Relaxed structures: In0.25Al0.75P/GaAs0.9375Sb0.0625 on GaAs(001)

Each layer is strained to the substrate's lattice, and an alloy is one quasirandom cell.

A superlattice of the two layers (Al17As23Ga24In7P24Sb), relaxed in r2SCAN:
96
Lattice="7.9917 0 0 0 7.9917 0 0 0 33.5288" pbc="T T T"
Al 4.038 0.002 0.664
Al 4.032 3.994 0.658
Al 7.952 4.004 0.677
In 7.944 7.977 0.662
P 1.999 3.999 1.891
P 2.097 7.989 1.974
P 5.987 3.991 2.072
P 5.891 0.006 2.156
Al 5.975 5.981 3.431
In 2.012 2.017 3.458
Al 5.976 2.012 3.465
In 2.017 5.975 3.461
P 7.876 5.994 4.845
P 4.093 2.007 4.907
P 7.893 1.998 4.879
P 4.114 5.983 4.878
Al 4.039 4.01 6.181
Al 7.941 4.012 6.172
Al 4.043 7.975 6.186
Al 7.944 7.975 6.177
P 2.003 4.094 7.404
P 1.997 7.894 7.428
P 5.981 3.996 7.54
P 5.996 0 7.563
Al 2.015 5.979 8.844
In 2.018 2.011 8.858
Al 5.98 2.013 8.862
Al 5.981 5.979 8.857
P 7.983 5.897 10.13
P 7.882 2.095 10.226
P 4.011 5.994 10.213
P 4.112 1.996 10.307
Al 4.042 4.015 11.579
Al 7.941 4.019 11.579
Al 4.048 7.973 11.586
In 7.932 7.967 11.592
P 1.995 4.001 12.784
P 2.098 7.99 12.881
P 5.99 4.018 12.998
P 5.885 7.977 13.096
In 2.014 2.026 14.354
Al 5.973 2.021 14.362
In 2.018 5.969 14.362
Al 5.975 5.976 14.39
P 4.093 2.021 15.801
P 7.892 2.003 15.762
P 4.09 5.974 15.811
P 7.899 5.991 15.773
Ga 4.03 0 17.087
Ga 7.951 0.002 17.081
Ga 4.031 3.998 17.125
Ga 7.95 3.996 17.089
As 1.99 3.999 18.474
As 1.996 7.99 18.46
As 5.991 7.989 18.539
As 5.998 4 18.556
Ga 2.006 1.996 19.88
Ga 5.987 1.995 19.935
Ga 1.996 5.997 19.898
Ga 5.995 5.998 19.953
As 0.014 1.996 21.293
As 3.983 1.998 21.338
As 0.013 5.996 21.341
As 3.983 5.995 21.345
Ga 0.008 0.027 22.721
Ga 0.008 3.97 22.721
Ga 3.99 0.002 22.763
Ga 3.99 3.995 22.763
As 6.018 0.022 24.147
As 1.976 0.022 24.157
As 1.978 3.975 24.162
As 6.016 3.975 24.152
Ga 1.904 5.997 25.524
Ga 6.089 5.997 25.522
Ga 1.991 1.995 25.613
Ga 6.003 1.995 25.611
As 0.004 1.995 27.041
As 3.994 1.986 27.026
As 0.003 5.995 27.035
Sb 3.994 6.004 27.019
Ga 0.006 0.002 28.47
Ga 3.99 0.086 28.544
Ga 3.99 3.906 28.501
Ga 0.007 3.992 28.462
As 1.982 0.018 29.94
As 6.011 0.017 29.909
As 2.003 3.976 29.903
As 5.992 3.974 29.871
Ga 6 2.013 31.316
Ga 2.025 5.977 31.325
Ga 5.975 5.975 31.276
Ga 1.997 2.013 31.361
As 7.971 2.096 32.718
As 7.971 5.89 32.67
As 4.023 1.997 32.764
As 4.027 5.994 32.762
